Relaxed point defects in TaCuS3 (Pnma)

Each is one defect in a periodic cell, named by the atoms that it adds and removes. Nearby atoms may have rearranged, and its site needn't be the most stable one. Unless it was free, the lattice is the bulk crystal's, which may come from another functional.

One Cu vacancy (Cu11S36Ta12, charge -1), loosely relaxed in r2SCAN:
59
Lattice="9.5567 0 0 0 10.5273 0 0 0 11.8739" pbc="T T T"
S 2.612 0.883 1.198
S 8.782 0.881 1.156
S 2.631 4.399 1.188
S 8.789 4.389 1.157
S 2.631 7.892 1.185
S 8.79 7.905 1.158
Ta 1.028 2.604 1.604
Ta 1.011 6.141 1.585
Ta 1.033 9.681 1.605
S 5.573 2.63 2.089
S 5.583 6.141 2.09
S 5.574 9.65 2.089
Cu 6.971 0.877 2.518
Cu 6.971 4.385 2.527
Cu 6.971 7.897 2.526
Cu 2.178 4.366 3.421
Cu 2.178 7.906 3.418
S 0.83 2.573 3.814
S 0.834 9.706 3.816
S 0.796 6.14 3.856
Ta 5.757 2.587 4.36
Ta 5.797 6.135 4.361
Ta 5.762 9.682 4.36
S 7.433 0.878 4.74
S 4.01 0.876 4.76
S 4.009 4.39 4.772
S 7.398 4.372 4.757
S 4.009 7.894 4.772
S 7.4 7.906 4.756
S 2.145 2.632 7.094
S 5.557 2.636 7.118
S 2.141 6.139 7.114
S 5.552 6.135 7.114
S 2.145 9.645 7.094
S 5.557 9.633 7.118
Ta 3.776 0.885 7.471
Ta 3.77 4.392 7.503
Ta 3.771 7.903 7.503
S 8.751 0.878 8.023
S 8.759 4.389 8.035
S 8.758 7.897 8.036
Cu 7.371 2.635 8.474
Cu 7.372 6.142 8.475
Cu 7.369 9.65 8.475
Cu 2.587 2.629 9.321
Cu 2.586 6.141 9.34
Cu 2.589 9.655 9.321
S 3.982 0.88 9.754
S 3.97 4.385 9.778
S 3.971 7.9 9.778
Ta 8.552 0.88 10.303
Ta 8.541 4.385 10.313
Ta 8.542 7.903 10.315
S 0.768 2.626 10.682
S 6.913 2.625 10.697
S 0.766 6.137 10.701
S 6.911 6.138 10.698
S 0.769 9.649 10.682
S 6.912 9.65 10.699

One Cu vacancy (Cu11S36Ta12, charge +1), loosely relaxed in r2SCAN:
59
Lattice="9.5567 0 0 0 10.5273 0 0 0 11.8739" pbc="T T T"
S 2.66 0.899 0.944
S 8.727 0.908 1.069
S 2.625 4.4 1.159
S 8.785 4.363 1.235
S 2.606 7.924 1.209
Ta 1.075 2.554 1.289
S 8.8 7.965 1.261
Ta 1.029 9.715 1.35
Ta 0.933 6.114 1.582
S 5.564 2.628 2.128
S 5.596 6.13 2.15
S 5.574 9.64 2.127
Cu 6.962 0.876 2.52
Cu 6.963 4.361 2.583
Cu 6.963 7.893 2.584
Cu 2.358 4.571 3.361
Cu 2.371 7.577 3.388
S 0.93 1.962 3.63
S 0.957 10.425 3.646
S 0.787 6.085 3.892
Ta 5.788 2.573 4.405
Ta 5.837 6.125 4.43
Ta 5.785 9.683 4.404
S 4.05 0.868 4.786
S 7.45 0.862 4.761
S 4.024 4.364 4.811
S 7.429 4.357 4.81
S 4.017 7.896 4.818
S 7.427 7.899 4.811
S 2.134 2.632 7.084
S 5.553 2.641 7.134
S 2.128 6.138 7.141
S 2.134 9.641 7.097
S 5.55 9.621 7.136
S 5.544 6.133 7.151
Ta 3.768 0.883 7.468
Ta 3.753 4.393 7.532
Ta 3.753 7.898 7.541
S 8.727 0.883 8.042
S 8.744 4.409 8.074
S 8.75 7.896 8.078
Cu 7.362 2.647 8.489
Cu 7.351 6.151 8.522
Cu 7.359 9.649 8.489
Cu 2.582 2.623 9.31
Cu 2.585 9.667 9.325
Cu 2.57 6.142 9.371
S 3.979 0.886 9.75
S 3.943 4.381 9.809
S 3.94 7.906 9.82
Ta 8.431 0.892 10.31
Ta 8.501 4.412 10.335
Ta 8.517 7.906 10.337
S 0.74 2.631 10.636
S 6.857 2.665 10.708
S 0.742 6.151 10.746
S 6.863 9.634 10.711
S 0.749 9.68 10.669
S 6.887 6.159 10.753
